Relaxed structures from a DFT study of the Ge vacancy at the 90° Shockley partial in Ge (Fd-3m)

They can include metastable forms and reference structures, such as a clean host or a free molecule. Learned potentials proposed many of the starting structures, and made any amorphous part.

The defect in the dipole's cell (Ge575, charge -2), relaxed in r2SCAN:
575
Lattice="19.6782 -19.7375 0.0104 21.9969 19.7375 -0.0297 0 0 16.0607" pbc="T T T"
Ge 20.49 -16.858 0.026
Ge 22.773 -16.022 0.019
Ge 15.719 -13.576 0.015
Ge 22.688 -13.564 0.011
Ge 18.039 -12.743 0.018
Ge 24.967 -12.698 0.004
Ge 11.008 -10.301 0.018
Ge 18.018 -10.273 0.01
Ge 20.341 -9.451 0.006
Ge 20.381 -6.986 0.003
Ge 15.735 -6.157 0.001
Ge 22.708 -6.162 -0.004
Ge 8.608 -6.145 0.012
Ge 8.523 -3.668 0.002
Ge 15.842 -3.686 0
Ge 22.829 -3.699 -0.005
Ge 36.25 -3.74 0.031
Ge 3.813 -2.879 0.029
Ge 18.218 -2.876 -0.004
Ge 31.841 -2.573 0
Ge 18.545 -0.424 0.005
Ge 35.788 0.35 0.029
Ge 35.479 2.82 0.001
Ge 7.67 2.917 -0.003
Ge 21.171 2.871 -0.005
Ge 14.362 3.021 0.012
Ge 30.687 3.538 -0.01
Ge 23.521 3.696 -0.007
Ge 37.792 3.69 -0.001
Ge 16.666 3.769 -0.003
Ge 30.666 6.049 0.01
Ge 16.721 6.206 0.001
Ge 23.619 6.159 -0.006
Ge 32.998 6.93 -0.006
Ge 19.027 7.011 -0.006
Ge 25.963 6.965 -0.004
Ge 25.983 9.437 -0.003
Ge 19.039 9.46 0.002
Ge 14.448 10.273 0.018
Ge 21.345 10.285 -0.006
Ge 28.317 10.255 0.009
Ge 14.401 12.709 0.048
Ge 21.299 12.743 -0.001
Ge 28.285 12.735 -0.001
Ge 16.679 13.552 0.013
Ge 23.607 13.564 -0.005
Ge 23.504 16.025 0.001
Ge 18.842 16.845 0.018
Ge 3.475 -0.415 0.093
Ge 38.169 -0.44 0.05
Ge 1.104 0.412 0.051
Ge 7.946 0.448 0.077
Ge 13.931 0.642 0.272
Ge 11.609 0.649 1.304
Ge 11.044 3.002 1.839
Ge 12.198 -6.082 1.944
Ge 12.235 -3.576 1.875
Ge 29.192 -0.523 1.899
Ge 24.4 0.394 1.919
Ge 8.714 7.071 1.932
Ge 17.023 -16.851 2.033
Ge 19.321 -16.017 2.033
Ge 19.227 -13.557 2.022
Ge 26.122 -13.526 1.997
Ge 14.513 -12.782 2.025
Ge 21.531 -12.732 2.016
Ge 14.507 -10.289 2.013
Ge 21.505 -10.273 2.009
Ge 28.377 -10.243 1.972
Ge 16.845 -9.456 2.021
Ge 30.689 -9.482 1.992
Ge 9.839 -9.439 2.026
Ge 23.809 -9.438 2.006
Ge 30.679 -7.062 1.985
Ge 16.882 -6.977 2.02
Ge 23.849 -6.985 2.001
Ge 9.842 -6.928 2.015
Ge 19.229 -6.165 2.013
Ge 26.162 -6.168 1.986
Ge 32.927 -6.158 2.046
Ge 5.022 -3.689 2.041
Ge 19.344 -3.697 2.014
Ge 26.284 -3.714 1.982
Ge 32.814 -3.699 2.003
Ge 21.697 -2.873 1.998
Ge 28.614 -2.942 1.98
Ge 35.097 -2.896 2.04
Ge 7.347 -2.828 2.048
Ge 14.684 -2.814 1.984
Ge 34.496 -0.487 2.008
Ge 22.013 -0.419 1.981
Ge 17.506 0.425 2.032
Ge 39.326 0.421 2.013
Ge 31.836 2.663 2.041
Ge 4.257 2.887 2.019
Ge 17.728 2.883 2.008
Ge 24.692 2.851 1.982
Ge 27.092 3.625 1.97
Ge 34.212 3.566 2.012
Ge 20.052 3.706 2.002
Ge 6.504 3.768 1.981
Ge 13.274 3.9 1.993
Ge 27.143 6.11 1.988
Ge 34.175 6.074 2.003
Ge 20.149 6.165 2.001
Ge 13.298 6.305 2.004
Ge 29.506 6.901 2.024
Ge 15.607 7.043 2.008
Ge 22.471 6.993 1.998
Ge 29.511 9.412 2.012
Ge 15.601 9.472 2.017
Ge 22.496 9.456 2.002
Ge 17.894 10.292 2.007
Ge 24.82 10.277 2.001
Ge 17.842 12.738 2.011
Ge 24.787 12.745 2.005
Ge 20.133 13.562 2.007
Ge 27.108 13.579 2.005
Ge 20.023 16.013 2.007
Ge 22.306 16.849 2.005
Ge 21.983 19.311 2.017
Ge 15.188 -0.383 2.082
Ge 4.655 0.434 2.097
Ge 7.073 -0.356 2.201
Ge 31.723 0.147 2.407
Ge 11.744 -0.356 3.61
Ge 27.86 0.329 3.831
Ge 11.129 -2.764 3.91
Ge 25.486 -0.436 3.929
Ge 35.801 0.385 3.93
Ge 9.886 3.855 3.86
Ge 9.873 6.28 3.916
Ge 20.5 -16.849 4.04
Ge 22.781 -16.011 4.037
Ge 15.732 -13.57 4.031
Ge 22.687 -13.559 4.025
Ge 18.051 -12.741 4.03
Ge 24.975 -12.728 4.015
Ge 11.006 -10.304 4.032
Ge 18.026 -10.275 4.023
Ge 24.942 -10.283 4.01
Ge 20.348 -9.454 4.018
Ge 27.234 -9.462 3.99
Ge 13.335 -9.427 4.012
Ge 20.389 -6.991 4.013
Ge 27.245 -7.034 3.999
Ge 13.352 -6.922 3.987
Ge 29.554 -6.3 4.001
Ge 22.711 -6.161 4.006
Ge 8.678 -6.056 4.033
Ge 15.717 -6.128 4.026
Ge 29.584 -3.895 4.007
Ge 22.832 -3.702 3.997
Ge 36.272 -3.735 4.025
Ge 15.797 -3.645 4.031
Ge 8.665 -3.533 4.027
Ge 3.784 -2.885 4.037
Ge 18.195 -2.861 4.022
Ge 25.163 -2.884 3.979
Ge 3.457 -0.421 4.046
Ge 38.191 -0.427 3.995
Ge 1.124 0.424 4.028
Ge 20.903 0.415 4.018
Ge 28.225 2.778 4
Ge 35.502 2.85 4.014
Ge 14.298 2.91 3.976
Ge 21.183 2.871 4.003
Ge 7.619 3.017 4.016
Ge 16.611 3.714 4.01
Ge 23.536 3.692 3.986
Ge 37.816 3.702 4.012
Ge 30.668 6.024 4.049
Ge 16.699 6.169 4.011
Ge 23.63 6.161 3.997
Ge 33.002 6.924 4.015
Ge 19.009 6.988 4.006
Ge 25.978 6.969 3.99
Ge 12.16 7.078 4.007
Ge 19.029 9.441 4.007
Ge 12.15 9.498 4.009
Ge 26.003 9.452 4
Ge 14.45 10.292 4.015
Ge 21.334 10.273 4.009
Ge 28.342 10.288 4.007
Ge 14.409 12.727 4.021
Ge 21.292 12.732 4.011
Ge 28.333 12.788 4.006
Ge 16.691 13.556 4.019
Ge 23.596 13.555 4.009
Ge 23.486 16.013 4.009
Ge 18.859 16.853 4.008
Ge 18.523 -0.408 4.077
Ge 14.041 0.447 4.06
Ge 30.675 3.488 4.076
Ge 31.807 -2.979 4.162
Ge 8.043 0.627 4.303
Ge 31.293 -0.627 4.778
Ge 10.356 0.64 5.343
Ge 28.965 -0.634 5.764
Ge 10.922 2.982 5.868
Ge 19.223 -13.564 6.042
Ge 26.121 -13.511 6.037
Ge 14.551 -12.737 6.038
Ge 21.527 -12.74 6.036
Ge 14.527 -10.259 6.019
Ge 21.495 -10.282 6.029
Ge 28.387 -10.257 5.993
Ge 23.799 -9.454 6.018
Ge 30.686 -9.457 6.029
Ge 9.835 -9.445 6.039
Ge 16.861 -9.443 6.028
Ge 16.897 -6.973 6.021
Ge 23.825 -7.005 6.017
Ge 30.683 -7.036 6.034
Ge 9.839 -6.938 6.037
Ge 19.24 -6.162 6.019
Ge 26.131 -6.199 6.006
Ge 12.19 -6.09 6.011
Ge 26.202 -3.761 6.005
Ge 5.003 -3.707 6.032
Ge 19.36 -3.7 6.014
Ge 12.22 -3.586 5.986
Ge 28.505 -3.014 5.99
Ge 21.712 -2.87 6.005
Ge 7.308 -2.822 6.023
Ge 22.043 -0.42 6.004
Ge 34.928 -0.433 6.033
Ge 24.4 0.41 5.96
Ge 39.353 0.417 5.998
Ge 4.262 2.899 6.035
Ge 17.715 2.875 6.018
Ge 24.668 2.866 5.998
Ge 13.235 3.744 5.992
Ge 20.048 3.697 6.006
Ge 27.047 3.659 5.984
Ge 34.316 3.67 6.047
Ge 6.514 3.791 6.045
Ge 27.126 6.135 6.002
Ge 34.228 6.145 6.026
Ge 13.267 6.191 5.998
Ge 20.146 6.16 6.011
Ge 29.484 6.932 6.024
Ge 8.731 7.047 5.952
Ge 15.571 7.006 6.013
Ge 22.472 6.982 6.005
Ge 22.495 9.446 6.011
Ge 29.501 9.431 6.016
Ge 15.581 9.452 6.019
Ge 17.886 10.261 6.012
Ge 24.819 10.263 6.008
Ge 17.848 12.706 6.009
Ge 24.78 12.732 6.011
Ge 20.132 13.56 6.018
Ge 27.098 13.565 6.009
Ge 20.029 16.018 6.017
Ge 22.316 16.851 6.018
Ge 22.033 19.321 6.014
Ge 17.016 -16.856 6.056
Ge 19.317 -16.025 6.052
Ge 32.981 -6.254 6.075
Ge 32.952 -3.833 6.121
Ge 35.17 -2.907 6.051
Ge 14.637 -2.814 6.064
Ge 6.794 -0.383 6.133
Ge 4.487 0.43 6.079
Ge 17.337 0.43 6.086
Ge 32.002 2.779 6.133
Ge 14.907 -0.346 6.197
Ge 32.65 0.38 6.503
Ge 10.222 -0.389 7.624
Ge 27.958 0.341 7.846
Ge 10.847 -2.801 7.918
Ge 25.538 -0.43 7.947
Ge 9.888 3.839 7.91
Ge 22.692 -13.559 8.043
Ge 24.972 -12.693 8.037
Ge 18.021 -10.267 8.043
Ge 24.949 -10.25 8.03
Ge 13.342 -9.452 8.029
Ge 20.344 -9.448 8.037
Ge 27.25 -9.432 8.001
Ge 13.378 -6.963 8.002
Ge 20.38 -6.984 8.034
Ge 27.274 -6.991 8.014
Ge 15.734 -6.156 8.031
Ge 22.705 -6.16 8.026
Ge 29.581 -6.189 8.037
Ge 8.606 -6.143 8.042
Ge 36.313 -3.792 8.03
Ge 8.52 -3.667 8.033
Ge 15.842 -3.686 8.028
Ge 22.818 -3.698 8.023
Ge 29.618 -3.741 8.042
Ge 18.218 -2.875 8.022
Ge 25.151 -2.875 8.01
Ge 18.549 -0.423 8.025
Ge 38.338 -0.431 8.039
Ge 20.893 0.417 7.993
Ge 36.036 0.381 8.021
Ge 28.219 2.809 7.975
Ge 7.669 2.916 8.028
Ge 21.169 2.872 8.016
Ge 14.364 3.019 8.04
Ge 23.518 3.695 8.007
Ge 37.819 3.708 8.047
Ge 16.667 3.77 8.022
Ge 30.649 6.084 8.036
Ge 16.72 6.209 8.021
Ge 23.617 6.159 8.016
Ge 9.865 6.261 7.961
Ge 32.997 6.935 8.029
Ge 12.164 7.036 8.002
Ge 19.028 7.009 8.019
Ge 25.96 6.964 8.013
Ge 25.981 9.437 8.02
Ge 12.158 9.457 8.008
Ge 19.041 9.458 8.023
Ge 14.458 10.256 8.042
Ge 21.346 10.282 8.021
Ge 28.313 10.26 8.023
Ge 21.301 12.741 8.025
Ge 28.281 12.739 8.019
Ge 16.714 13.511 8.021
Ge 23.608 13.562 8.023
Ge 23.504 16.023 8.027
Ge 18.885 16.837 8.035
Ge 20.497 -16.854 8.063
Ge 22.779 -16.018 8.053
Ge 15.73 -13.563 8.054
Ge 18.049 -12.735 8.051
Ge 11.005 -10.296 8.051
Ge 3.813 -2.88 8.058
Ge 3.483 -0.416 8.128
Ge 1.12 0.415 8.093
Ge 7.94 0.447 8.11
Ge 35.517 2.822 8.065
Ge 30.631 3.581 8.056
Ge 14.428 12.686 8.074
Ge 31.929 -2.978 8.171
Ge 13.934 0.64 8.3
Ge 32.5 -0.645 8.757
Ge 11.611 0.646 9.332
Ge 34.783 -0.637 9.843
Ge 12.237 -3.573 9.905
Ge 11.046 2.998 9.868
Ge 26.121 -13.53 10.029
Ge 21.53 -12.733 10.048
Ge 14.498 -10.299 10.045
Ge 21.501 -10.275 10.041
Ge 28.376 -10.252 10.005
Ge 30.689 -9.496 10.023
Ge 23.805 -9.439 10.038
Ge 30.68 -7.078 10.03
Ge 23.838 -6.987 10.033
Ge 9.842 -6.924 10.045
Ge 19.222 -6.168 10.043
Ge 26.148 -6.168 10.023
Ge 12.197 -6.078 9.975
Ge 19.334 -3.7 10.043
Ge 26.246 -3.714 10.021
Ge 21.684 -2.873 10.027
Ge 14.686 -2.812 10.015
Ge 28.819 -0.451 9.98
Ge 21.982 -0.418 10.009
Ge 24.35 0.408 9.954
Ge 17.731 2.887 10.036
Ge 24.666 2.861 10.009
Ge 27.056 3.645 10.005
Ge 20.056 3.706 10.032
Ge 6.503 3.764 10.014
Ge 13.277 3.896 10.021
Ge 34.152 6.046 10.036
Ge 27.13 6.128 10.015
Ge 20.149 6.166 10.031
Ge 13.302 6.3 10.033
Ge 29.485 6.941 10.049
Ge 15.612 7.034 10.035
Ge 22.473 6.99 10.028
Ge 8.713 7.064 9.963
Ge 29.5 9.438 10.031
Ge 15.609 9.461 10.047
Ge 22.495 9.455 10.033
Ge 17.902 10.28 10.035
Ge 24.82 10.273 10.03
Ge 17.856 12.722 10.042
Ge 24.783 12.743 10.036
Ge 20.141 13.557 10.039
Ge 27.107 13.574 10.035
Ge 20.036 16.009 10.044
Ge 22.315 16.846 10.038
Ge 17.03 -16.857 10.078
Ge 19.325 -16.018 10.07
Ge 19.227 -13.56 10.057
Ge 14.496 -12.798 10.059
Ge 16.837 -9.463 10.052
Ge 9.835 -9.434 10.058
Ge 16.877 -6.982 10.051
Ge 32.969 -6.287 10.118
Ge 5.018 -3.692 10.073
Ge 35.213 -3.032 10.062
Ge 28.559 -2.914 10.061
Ge 7.343 -2.829 10.079
Ge 15.196 -0.382 10.11
Ge 4.648 0.43 10.139
Ge 17.516 0.427 10.06
Ge 39.346 0.415 10.079
Ge 31.69 2.768 10.142
Ge 4.257 2.884 10.053
Ge 34.157 3.521 10.056
Ge 21.997 19.308 10.062
Ge 32.945 -3.868 10.18
Ge 7.068 -0.358 10.237
Ge 31.103 0.353 10.46
Ge 11.748 -0.356 11.639
Ge 11.13 -2.764 11.941
Ge 9.887 3.849 11.889
Ge 9.872 6.272 11.946
Ge 24.971 -12.733 12.046
Ge 24.937 -10.288 12.04
Ge 20.338 -9.462 12.048
Ge 27.229 -9.469 12.02
Ge 13.33 -9.429 12.043
Ge 20.378 -6.999 12.044
Ge 27.236 -7.042 12.027
Ge 13.352 -6.922 12.017
Ge 29.544 -6.304 12.032
Ge 22.697 -6.166 12.038
Ge 29.581 -3.898 12.044
Ge 22.808 -3.707 12.03
Ge 25.129 -2.883 12.021
Ge 25.368 -0.424 11.998
Ge 38.115 -0.44 12.019
Ge 35.687 0.326 11.983
Ge 27.679 0.383 11.955
Ge 28.174 2.82 12.042
Ge 14.301 2.91 12.007
Ge 21.181 2.873 12.039
Ge 7.62 3.012 12.047
Ge 16.615 3.713 12.042
Ge 23.533 3.693 12.03
Ge 37.776 3.671 12.039
Ge 16.701 6.168 12.045
Ge 23.629 6.162 12.033
Ge 32.987 6.92 12.049
Ge 19.011 6.99 12.041
Ge 25.976 6.971 12.03
Ge 12.161 7.067 12.036
Ge 19.028 9.445 12.047
Ge 12.152 9.483 12.04
Ge 26.001 9.453 12.035
Ge 21.334 10.272 12.044
Ge 28.34 10.29 12.043
Ge 28.331 12.788 12.039
Ge 23.594 13.552 12.045
Ge 23.481 16.011 12.049
Ge 20.499 -16.856 12.077
Ge 22.779 -16.016 12.07
Ge 15.712 -13.595 12.062
Ge 22.683 -13.564 12.056
Ge 18.033 -12.757 12.06
Ge 11.003 -10.307 12.06
Ge 18.016 -10.288 12.054
Ge 8.677 -6.056 12.064
Ge 15.715 -6.128 12.057
Ge 36.314 -3.785 12.098
Ge 15.797 -3.645 12.063
Ge 8.664 -3.534 12.058
Ge 3.782 -2.89 12.074
Ge 18.195 -2.86 12.055
Ge 3.443 -0.427 12.091
Ge 18.523 -0.406 12.113
Ge 1.104 0.415 12.086
Ge 14.046 0.447 12.09
Ge 20.903 0.416 12.063
Ge 35.451 2.807 12.053
Ge 30.628 6.093 12.08
Ge 14.464 10.245 12.06
Ge 14.436 12.665 12.099
Ge 21.289 12.731 12.051
Ge 16.707 13.517 12.058
Ge 18.874 16.849 12.05
Ge 31.809 -2.998 12.193
Ge 30.599 3.604 12.175
Ge 8.046 0.623 12.336
Ge 31.303 -0.625 12.747
Ge 10.36 0.638 13.373
Ge 28.956 -0.656 13.736
Ge 10.923 2.981 13.899
Ge 14.519 -10.275 14.046
Ge 28.383 -10.265 14.021
Ge 23.79 -9.463 14.047
Ge 23.816 -7.014 14.045
Ge 26.119 -6.208 14.032
Ge 12.191 -6.09 14.041
Ge 26.19 -3.772 14.025
Ge 19.356 -3.702 14.049
Ge 12.222 -3.586 14.017
Ge 28.488 -3.032 14.025
Ge 21.707 -2.872 14.046
Ge 24.664 2.869 14.048
Ge 13.235 3.743 14.024
Ge 20.049 3.698 14.044
Ge 27.125 6.139 14.05
Ge 13.268 6.189 14.031
Ge 20.147 6.161 14.047
Ge 8.729 7.041 13.98
Ge 22.473 6.982 14.043
Ge 22.496 9.446 14.047
Ge 24.819 10.263 14.045
Ge 24.78 12.731 14.047
Ge 27.1 13.559 14.046
Ge 16.993 -16.873 14.08
Ge 19.299 -16.039 14.078
Ge 19.21 -13.576 14.071
Ge 26.119 -13.516 14.067
Ge 14.524 -12.761 14.063
Ge 21.516 -12.749 14.065
Ge 21.487 -10.291 14.058
Ge 16.852 -9.451 14.058
Ge 30.683 -9.47 14.052
Ge 9.836 -9.446 14.069
Ge 30.679 -7.055 14.057
Ge 16.893 -6.979 14.052
Ge 9.841 -6.939 14.067
Ge 32.966 -6.25 14.1
Ge 19.237 -6.165 14.052
Ge 5.004 -3.712 14.067
Ge 35.128 -2.946 14.068
Ge 7.308 -2.824 14.055
Ge 14.638 -2.813 14.096
Ge 34.72 -0.511 14.071
Ge 22.03 -0.421 14.065
Ge 4.49 0.428 14.111
Ge 17.338 0.431 14.122
Ge 24.381 0.412 14.055
Ge 39.242 0.392 14.057
Ge 31.92 2.611 14.092
Ge 4.262 2.896 14.065
Ge 17.715 2.876 14.054
Ge 34.214 3.613 14.067
Ge 27.041 3.664 14.054
Ge 6.514 3.788 14.074
Ge 34.201 6.099 14.052
Ge 29.479 6.949 14.081
Ge 15.574 6.997 14.054
Ge 15.585 9.439 14.072
Ge 29.498 9.44 14.061
Ge 17.883 10.266 14.059
Ge 17.838 12.714 14.073
Ge 20.124 13.564 14.058
Ge 20.019 16.023 14.069
Ge 22.307 16.851 14.061
Ge 21.963 19.314 14.061
Ge 32.885 -3.832 14.207
Ge 6.796 -0.386 14.166
Ge 14.907 -0.345 14.231
Ge 32.409 0.127 14.806
Ge 10.227 -0.39 15.654
Ge 10.849 -2.803 15.948
Ge 28.1 0.3 15.894
Ge 9.888 3.841 15.94
Ge 27.244 -9.437 16.026
Ge 13.379 -6.965 16.032
Ge 27.273 -6.999 16.034
Ge 29.574 -6.196 16.048
Ge 29.694 -3.762 16.023
Ge 25.167 -2.88 16.042
Ge 25.624 -0.443 15.994
Ge 20.886 0.416 16.045
Ge 28.269 2.784 16.013
Ge 9.864 6.263 15.991
Ge 12.162 7.04 16.033
Ge 12.154 9.461 16.038
Ge 24.945 -10.257 16.057
Ge 13.344 -9.454 16.056
